Relaxed surfaces of Tl2NbOF5 (I4mm)

Miller indices refer to the conventional cell with roughly a = 6.0 Å, c = 10.0 Å. A slab's termination, or an adsorbate's site, needn't be the most stable one. Unless it was free, the lattice is the bulk crystal's, which may come from another functional.

A (110) slab (15 F, 3 Nb, 3 O and 6 Tl atoms), relaxed in r2SCAN+rVV10 with the first 13 atoms held:
27
Lattice="6.2714 0 0 -0.9377 6.2009 0 0 0 27.0489" pbc="T T F"
F 0.625 4.857 11.362
Tl 1.276 1.599 11.48
Tl 3.943 4.7 11.48
F 4.23 1.756 11.598
F 2.973 0.295 13.524
O 5.759 0.441 13.524
Nb 4.419 1.594 13.524
F 2.817 2.971 13.524
F 5.486 3.217 13.524
F 4.23 1.756 15.451
Tl 1.276 1.599 15.569
Tl 3.943 4.7 15.569
F 0.625 4.857 15.687
F 0.635 4.812 7.531
Tl 3.842 2.101 8.235
Nb 0.805 4.698 9.414
F 2.879 0.098 9.536
O 2.165 3.535 9.498
F -0.75 6.038 9.523
F 5.667 3.331 9.559
F 2.879 0.098 17.513
F 5.667 3.331 17.49
F -0.75 6.038 17.526
O 2.165 3.535 17.551
Nb 0.805 4.698 17.635
Tl 3.842 2.101 18.814
F 0.635 4.812 19.518

A (110) slab (25 F, 5 Nb, 5 O and 10 Tl atoms), relaxed in r2SCAN+rVV10 with the first 13 atoms held:
45
Lattice="6.2714 0 0 -0.9377 6.2009 0 0 0 35.2282" pbc="T T F"
F 4.23 1.756 15.451
Tl 1.276 1.599 15.569
Tl 3.943 4.7 15.569
F 0.625 4.857 15.687
F 2.819 0.117 17.614
F 5.64 3.396 17.614
O 2.155 3.541 17.614
Nb 0.814 4.694 17.614
F -0.787 6.072 17.614
F 0.625 4.857 19.541
Tl 1.276 1.599 19.659
Tl 3.943 4.7 19.659
F 4.23 1.756 19.777
F -0.177 3.904 7.661
F 1.583 6.038 8.112
Tl 4.304 1.852 8.663
Nb 0.802 4.62 9.136
O 2.173 3.509 9.251
F -0.788 5.947 9.537
F -0.373 3.439 10.247
F 1.394 5.509 10.813
Tl 1.21 1.581 11.477
Tl 3.879 4.737 11.47
F 4.151 1.644 11.571
O 5.739 0.441 13.523
Nb 4.386 1.579 13.527
F 2.8 2.952 13.535
F 5.455 3.197 13.469
F 2.956 0.273 13.605
F 2.956 0.273 21.624
O 5.739 0.441 21.705
Nb 4.386 1.579 21.702
F 2.8 2.952 21.693
F 5.455 3.197 21.759
F 4.151 1.644 23.657
Tl 1.21 1.581 23.751
Tl 3.879 4.737 23.758
F 1.394 5.509 24.416
F -0.373 3.439 24.981
F -0.788 5.947 25.691
O 2.173 3.509 25.977
Nb 0.802 4.62 26.092
Tl 4.304 1.852 26.565
F 1.583 6.038 27.116
F -0.177 3.904 27.568
